Relaxed structures from a DFT study of Ru on Hf's site at the coherent twin boundary through the cations on (111) in HfN (Fm-3m)

They can include metastable forms and reference structures, such as a clean host or a free molecule. Learned potentials proposed many of the starting structures, and made any amorphous part.

A guest at one site (Hf125N126Ru), relaxed in r2SCAN with forces of up to 0.10 eV/Å left:
252
Lattice="9.6 0 0 -4.8 8.3139 0 0 0 36.7369" pbc="T T T"
Hf 4.805 0.906 1.235
Hf 3.186 3.71 1.235
Hf 6.424 3.71 1.243
Hf 0.002 3.755 1.179
Hf -1.548 6.44 1.179
Hf 1.555 6.442 1.18
Hf 1.59 0.919 1.278
Hf 8.036 0.919 1.283
Hf 4.813 6.502 1.283
N 0.02 1.945 2.422
N 3.124 7.347 2.38
N -3.106 7.36 2.422
N 3.218 1.859 2.546
N 6.393 1.848 2.552
N -1.616 4.611 2.557
N 1.631 4.618 2.57
N 4.796 4.615 2.552
N 0.014 7.419 2.57
Hf -1.545 2.714 3.83
Hf 1.552 2.708 3.826
Hf -0.008 5.539 3.8
Hf -3.223 5.62 3.83
Hf 3.244 5.647 3.842
Hf -1.679 8.306 3.826
Hf 1.712 8.301 3.842
Hf 4.8 2.773 3.866
Ru 4.593 8.195 4.526
N 4.798 0.92 5.165
N 1.749 1.011 5.196
N 7.837 1.043 5.249
N -0.001 3.702 5.177
N 3.195 3.697 5.165
N 6.4 3.696 5.166
N 4.821 6.267 5.249
N -1.595 6.463 5.177
N 1.575 6.453 5.183
Hf -0.004 1.8 6.433
Hf -3.244 7.412 6.433
Hf 6.386 1.853 6.546
Hf -1.613 4.612 6.477
Hf 1.598 4.604 6.477
Hf 4.797 4.605 6.546
Hf -0.015 7.397 6.477
Hf 3.192 7.387 6.501
Hf 3.198 1.847 6.553
N -1.586 2.766 7.731
N 1.572 2.758 7.726
N -0.008 5.539 7.721
N 3.186 5.546 7.741
N -3.198 5.559 7.731
N -1.626 8.297 7.726
N 1.595 8.301 7.741
N 4.794 2.769 7.754
N 4.793 8.311 7.791
Hf 1.589 0.919 9.133
Hf 4.792 0.912 9.136
Hf 7.994 0.924 9.137
Hf -0.008 3.695 9.125
Hf 3.185 3.695 9.136
Hf 6.4 3.696 9.139
Hf -1.604 6.461 9.125
Hf 1.58 6.456 9.134
Hf 4.796 6.463 9.137
N 3.193 0.002 10.52
N 6.392 0.001 10.523
N 1.597 2.766 10.52
N 4.792 2.768 10.523
N 7.989 2.766 10.521
N -0.008 5.539 10.519
N 3.196 5.537 10.523
N 6.39 5.537 10.521
N 4.792 8.31 10.531
Hf -0.006 1.846 11.784
Hf 3.191 1.843 11.792
Hf 6.394 1.844 11.793
Hf -1.605 4.617 11.78
Hf 1.591 4.616 11.785
Hf 4.793 4.617 11.793
Hf -3.205 7.387 11.784
Hf -0.008 7.386 11.785
Hf 3.192 7.386 11.783
N 1.591 0.919 13.073
N 4.794 0.918 13.069
N 7.996 0.919 13.074
N -0.007 3.692 13.073
N 3.191 3.694 13.069
N 6.397 3.694 13.07
N -1.607 6.463 13.073
N 1.594 6.464 13.073
N 4.793 6.466 13.074
Hf 3.195 0 14.4
Hf 1.596 2.768 14.4
Hf 4.793 2.768 14.399
Hf 7.994 2.769 14.4
Hf -0.006 5.54 14.399
Hf 3.195 5.539 14.401
Hf 6.394 5.54 14.4
Hf 1.594 8.312 14.401
Hf 4.794 8.312 14.402
N -0.005 1.847 15.705
N 3.195 1.845 15.709
N 6.395 1.846 15.707
N -1.604 4.617 15.706
N 1.593 4.617 15.705
N 4.796 4.617 15.707
N -3.204 7.387 15.705
N -0.005 7.387 15.705
N 3.194 7.388 15.705
Hf 1.594 0.921 17.001
Hf 4.796 0.922 17.002
Hf 7.996 0.921 17.002
Hf -0.005 3.692 17.003
Hf 3.196 3.694 17.002
Hf 6.395 3.693 17.003
Hf -1.606 6.465 17.003
Hf 1.597 6.466 17.003
Hf 4.795 6.466 17.002
N 3.196 0 18.309
N 6.396 0 18.31
N 1.597 2.769 18.309
N 4.795 2.77 18.309
N 7.995 2.769 18.309
N -0.004 5.541 18.306
N 3.197 5.54 18.31
N 6.395 5.541 18.309
N 4.796 8.313 18.311
Hf -0.003 1.849 19.615
Hf 3.196 1.846 19.616
Hf 6.397 1.847 19.615
Hf -1.602 4.619 19.615
Hf 1.594 4.619 19.615
Hf 4.797 4.618 19.615
Hf -3.202 7.388 19.615
Hf -0.004 7.387 19.615
Hf 3.195 7.388 19.615
N 1.596 0.922 20.911
N 4.797 0.923 20.909
N 7.998 0.922 20.911
N -0.003 3.693 20.914
N 3.197 3.695 20.909
N 6.397 3.694 20.91
N -1.604 6.466 20.914
N 1.599 6.467 20.914
N 4.797 6.467 20.911
Hf 3.198 0.002 22.218
Hf 6.397 0.002 22.218
Hf 9.598 0 22.22
Hf 1.6 2.77 22.218
Hf 4.798 2.771 22.22
Hf 7.996 2.77 22.218
Hf -0.001 5.543 22.215
Hf 3.199 5.54 22.218
Hf 6.396 5.541 22.218
N -0.002 1.849 23.544
N 3.197 1.847 23.546
N 6.4 1.848 23.546
N -1.6 4.62 23.545
N 1.597 4.62 23.545
N 4.799 4.62 23.546
N -3.201 7.389 23.544
N -0.002 7.388 23.545
N 3.198 7.39 23.544
Hf 1.599 0.924 24.832
Hf 4.799 0.925 24.83
Hf 7.999 0.924 24.832
Hf -0.001 3.695 24.831
Hf 3.2 3.695 24.83
Hf 6.398 3.695 24.832
Hf -1.601 6.467 24.831
Hf 1.599 6.467 24.832
Hf 4.799 6.467 24.832
N 0 0.001 26.095
N 3.199 0 26.097
N 6.4 0 26.097
N -1.599 2.772 26.096
N 1.599 2.772 26.097
N 4.799 2.772 26.098
N -3.2 5.544 26.096
N -0.001 5.543 26.098
N 3.199 5.544 26.097
Hf 0 1.849 27.486
Hf 3.202 1.85 27.486
Hf 6.4 1.849 27.485
Hf -1.6 4.62 27.486
Hf 1.602 4.619 27.485
Hf 4.801 4.619 27.485
Hf -3.2 7.391 27.486
Hf 0 7.393 27.485
Hf 3.2 7.391 27.486
N 0.001 0.002 28.871
N 3.2 0.006 28.876
N 6.403 0.006 28.876
N 1.604 2.77 28.876
N 4.802 2.773 28.877
N 7.998 2.77 28.876
N 0.002 5.545 28.881
N 3.206 5.544 28.876
N 6.397 5.543 28.876
Hf 1.598 0.924 30.13
Hf 4.803 0.925 30.131
Hf 8.006 0.925 30.131
Hf 0.002 3.694 30.116
Hf 3.202 3.698 30.131
Hf 6.403 3.698 30.132
Hf -1.601 6.47 30.116
Hf 1.604 6.47 30.115
Hf 4.804 6.472 30.131
N 0.004 1.86 31.423
N 3.206 1.852 31.417
N 6.398 1.851 31.415
N -1.595 4.623 31.421
N 1.601 4.623 31.422
N 4.801 4.617 31.415
N -3.188 7.389 31.423
N 0.004 7.39 31.422
N 3.193 7.387 31.422
Hf 0.003 5.545 32.746
Hf 0.003 0.003 32.76
Hf 3.197 0.013 32.757
Hf 6.41 0.016 32.758
Hf 1.609 2.764 32.757
Hf 4.806 2.776 32.759
Hf 7.995 2.763 32.756
Hf 3.218 5.544 32.758
Hf 6.389 5.544 32.756
N 4.803 0.92 34.049
N 0.003 3.699 34.04
N 3.198 3.701 34.049
N -1.596 6.469 34.04
N 1.603 6.469 34.038
N 1.6 0.925 34.067
N 8.01 0.926 34.069
N 6.411 3.703 34.053
N 4.806 6.475 34.069
Hf 0.007 1.861 35.348
Hf 3.215 1.857 35.347
Hf 6.396 1.855 35.345
Hf -1.593 4.624 35.346
Hf 1.604 4.623 35.343
Hf 4.803 4.613 35.345
Hf -3.186 7.391 35.348
Hf 0.005 7.393 35.343
Hf 3.196 7.389 35.348
N 0.007 5.547 36.587
N 0.006 0.005 36.657
N 3.193 0.013 36.658
N 6.42 0.016 36.663
N 1.607 2.76 36.658
N 4.808 2.777 36.688
N 8.001 2.755 36.662
N 3.223 5.553 36.663
N 6.386 5.553 36.662

A guest at one site (Hf125N126Ru), relaxed in r2SCAN:
252
Lattice="9.6 0 0 -4.8 8.3139 0 0 0 36.7369" pbc="T T T"
Ru 1.6 0.527 0.634
Hf 1.6 6.472 1.215
Hf 4.731 0.937 1.271
Hf 8.069 0.937 1.271
Hf 0.03 3.64 1.269
Hf 3.17 3.64 1.269
Hf 6.4 3.692 1.286
Hf -1.658 6.54 1.252
Hf 4.858 6.54 1.252
N 6.4 1.833 2.525
N -1.581 4.65 2.514
N 4.781 4.65 2.514
N 0.001 7.385 2.545
N 3.199 7.385 2.545
N 1.6 4.645 2.556
N -0.068 1.928 2.663
N 3.269 1.928 2.663
N -3.2 7.323 2.711
Hf 0.026 0.045 3.8
Hf 3.174 0.045 3.8
Hf 6.4 0.033 3.849
Hf 1.6 2.76 3.814
Hf 4.862 2.817 3.901
Hf 7.938 2.817 3.901
Hf -0.023 5.546 3.856
Hf 3.223 5.546 3.856
Hf 6.4 5.482 3.892
N 1.6 0.937 5.191
N 4.776 0.918 5.184
N 8.024 0.918 5.184
N 0.019 3.701 5.189
N 3.181 3.701 5.189
N -1.597 6.504 5.188
N 1.6 6.482 5.171
N 4.797 6.504 5.188
N 6.4 3.72 5.265
Hf -0.008 1.868 6.487
Hf 3.208 1.868 6.487
Hf 6.4 1.872 6.474
Hf -1.607 4.624 6.49
Hf 1.6 4.641 6.494
Hf 4.808 4.624 6.49
Hf -3.2 7.397 6.485
Hf 0.009 7.399 6.497
Hf 3.191 7.399 6.497
N 0.002 0.014 7.729
N 3.198 0.014 7.729
N 6.4 0.016 7.739
N 1.6 2.779 7.732
N -3.2 5.557 7.747
N -0.003 5.554 7.739
N 3.203 5.554 7.739
N -1.599 2.78 7.751
N 4.799 2.78 7.751
Hf 1.6 0.932 9.127
Hf 4.799 0.932 9.128
Hf 8.001 0.932 9.128
Hf 0.003 3.705 9.129
Hf 3.197 3.705 9.129
Hf 6.4 3.704 9.137
Hf -1.6 6.479 9.129
Hf 1.6 6.476 9.131
Hf 4.8 6.479 9.129
N -0.001 0.006 10.517
N 3.202 0.006 10.517
N 6.4 0.007 10.519
N -1.599 2.779 10.522
N 1.6 2.781 10.518
N 4.8 2.779 10.522
N -3.2 5.551 10.521
N 0.001 5.551 10.519
N 3.199 5.551 10.519
Hf 0.001 1.853 11.779
Hf 3.2 1.853 11.779
Hf 6.4 1.853 11.784
Hf -1.599 4.626 11.783
Hf 1.6 4.626 11.791
Hf 4.8 4.626 11.783
Hf -3.2 7.397 11.782
Hf 0.001 7.396 11.788
Hf 3.199 7.396 11.788
N 1.6 0.93 13.069
N 4.8 0.932 13.07
N 8.001 0.932 13.07
N -0.002 3.698 13.07
N 3.202 3.698 13.07
N 6.4 3.7 13.07
N -1.602 6.471 13.07
N 1.6 6.472 13.07
N 4.802 6.471 13.07
Hf -0.001 0.004 14.397
Hf 3.201 0.004 14.397
Hf 6.4 0.001 14.398
Hf -1.599 2.776 14.399
Hf 1.6 2.776 14.398
Hf 4.8 2.776 14.399
Hf -3.2 5.546 14.399
Hf 0.002 5.549 14.399
Hf 3.199 5.549 14.399
N 0.001 1.849 15.704
N 3.199 1.849 15.704
N 6.4 1.85 15.703
N -1.6 4.622 15.704
N 1.6 4.621 15.706
N 4.8 4.622 15.704
N -3.2 7.394 15.704
N -0.001 7.394 15.707
N 3.201 7.394 15.707
Hf 1.6 0.926 17.001
Hf 4.801 0.926 17
Hf 7.999 0.926 17
Hf -0.001 3.697 17
Hf 3.201 3.697 17
Hf 6.4 3.697 16.999
Hf -1.6 6.467 17
Hf 1.6 6.468 16.999
Hf 4.8 6.467 17
N -0.001 0 18.306
N 3.201 0 18.306
N -1.601 2.772 18.308
N 1.6 2.773 18.307
N 4.801 2.772 18.308
N -3.2 5.543 18.308
N 0.001 5.544 18.308
N 3.199 5.544 18.308
N 1.6 8.313 18.308
Hf 0.001 1.846 19.614
Hf 3.199 1.846 19.614
Hf 6.4 1.847 19.614
Hf -1.6 4.618 19.614
Hf 1.6 4.617 19.615
Hf 4.801 4.618 19.614
Hf -3.2 7.391 19.613
Hf -0.001 7.391 19.615
Hf 3.201 7.391 19.615
N 1.6 0.922 20.912
N 4.801 0.922 20.91
N 8 0.922 20.91
N 0 3.693 20.91
N 3.2 3.693 20.91
N 6.4 3.693 20.909
N -1.6 6.464 20.91
N 1.6 6.464 20.91
N 4.8 6.464 20.91
Hf 1.6 2.769 22.216
Hf 4.8 2.768 22.215
Hf 8 2.768 22.215
Hf 0 5.539 22.217
Hf 3.2 5.539 22.217
Hf 6.4 5.54 22.216
Hf -1.599 8.31 22.216
Hf 1.6 8.311 22.217
Hf 4.8 8.31 22.216
N -0.001 1.844 23.543
N 3.201 1.844 23.543
N 6.4 1.842 23.543
N -1.599 4.615 23.544
N 1.6 4.614 23.545
N 4.799 4.615 23.544
N -3.2 7.385 23.543
N 0 7.385 23.545
N 3.2 7.385 23.545
Hf 1.6 0.918 24.827
Hf 4.801 0.919 24.832
Hf 7.999 0.919 24.832
Hf -0.001 3.689 24.833
Hf 3.201 3.689 24.833
Hf 6.4 3.689 24.828
Hf -1.601 6.46 24.832
Hf 1.6 6.46 24.833
Hf 4.801 6.46 24.832
N 1.6 2.764 26.095
N 4.8 2.764 26.093
N 8 2.764 26.093
N 0 5.536 26.094
N 3.201 5.536 26.094
N 6.4 5.537 26.093
N -1.601 8.307 26.095
N 1.6 8.307 26.095
N 4.801 8.307 26.095
Hf 0.001 1.838 27.483
Hf 3.199 1.838 27.483
Hf 6.4 1.84 27.485
Hf -1.601 4.609 27.483
Hf 1.6 4.61 27.486
Hf 4.801 4.609 27.483
Hf -3.2 7.384 27.484
Hf 0.001 7.381 27.484
Hf 3.199 7.381 27.484
N 1.6 2.768 28.878
N 4.804 2.763 28.865
N 7.996 2.763 28.865
N 0.003 5.532 28.876
N 3.197 5.532 28.876
N 6.4 5.526 28.869
N -1.594 8.302 28.878
N 1.6 8.302 28.873
N 4.795 8.302 28.878
Hf 1.6 0.914 30.11
Hf 4.807 0.924 30.127
Hf 7.993 0.924 30.127
Hf -0.014 3.68 30.126
Hf 3.214 3.68 30.126
Hf -1.603 6.445 30.118
Hf 4.804 6.445 30.118
Hf 1.6 6.461 30.137
Hf 6.4 3.68 30.159
N 0.016 1.828 31.433
N 3.184 1.828 31.433
N 6.4 1.818 31.424
N -1.58 4.62 31.416
N 1.6 4.598 31.399
N 4.78 4.62 31.416
N -3.2 7.389 31.431
N -0.01 7.377 31.405
N 3.21 7.377 31.405
Hf 4.816 2.767 32.748
Hf 7.984 2.767 32.748
Hf 6.4 5.489 32.735
Hf 1.6 8.301 32.741
Hf 1.6 2.787 32.77
Hf 0.009 5.526 32.754
Hf 3.191 5.526 32.754
Hf -1.569 8.295 32.759
Hf 4.769 8.295 32.759
N 1.6 0.903 34.006
N -1.621 6.454 34.049
N 1.6 6.471 34.036
N 4.821 6.454 34.049
N 4.778 0.935 34.072
N 8.022 0.935 34.072
N -0.006 3.639 34.075
N 3.206 3.639 34.075
N 6.4 3.682 34.094
Hf 1.6 4.638 35.298
Hf -3.2 7.351 35.331
Hf 0.029 7.359 35.308
Hf 3.171 7.359 35.308
Hf 0.053 1.818 35.428
Hf 3.147 1.818 35.428
Hf 6.4 1.814 35.351
Hf -1.566 4.611 35.354
Hf 4.766 4.611 35.354
N -1.407 8.241 36.583
N 4.607 8.241 36.583
N 6.4 0.008 36.689
N 4.804 2.768 36.672
N 7.996 2.768 36.672
N 1.6 2.942 36.658
N -0.009 5.538 36.696
N 3.209 5.538 36.696
N 6.4 5.491 36.655
